Relaxed crystal structures

MgHfTi2 (P-3m1), relaxed in r2SCAN:
{"group": "P-3m1", "cell": {"a": 3.064, "c": 19.407}, "sites": [["Mg", "2d", "1/3", "2/3", 0.0676], ["Hf", "2d", "1/3", "2/3", 0.7954], ["Ti", "2d", "1/3", "2/3", 0.3258], ["Ti", "2d", "1/3", "2/3", 0.5579]]}

Ti2RuBe (P4/mmm), relaxed in r2SCAN:
{"group": "P4/mmm", "cell": {"a": 3.043, "c": 5.879}, "sites": [["Be", "1a", 0, 0, 0], ["Ru", "1b", 0, 0, 0.5], ["Ti", "2h", 0.5, 0.5, 0.2415]]}

Ti2ReBe (P4/mmm), relaxed in r2SCAN:
{"group": "P4/mmm", "cell": {"a": 3.121, "c": 5.785}, "sites": [["Be", "1a", 0, 0, 0], ["Re", "1b", 0, 0, 0.5], ["Ti", "2h", 0.5, 0.5, 0.2459]]}

Ti2TcBe (P4/mmm), relaxed in r2SCAN:
{"group": "P4/mmm", "cell": {"a": 3.109, "c": 5.759}, "sites": [["Be", "1a", 0, 0, 0], ["Tc", "1b", 0, 0, 0.5], ["Ti", "2h", 0.5, 0.5, 0.2467]]}

Ti2MoBe (P4/mmm), relaxed in r2SCAN:
{"group": "P4/mmm", "cell": {"a": 3.162, "c": 5.778}, "sites": [["Be", "1a", 0, 0, 0], ["Mo", "1b", 0, 0, 0.5], ["Ti", "2h", 0.5, 0.5, 0.2452]]}
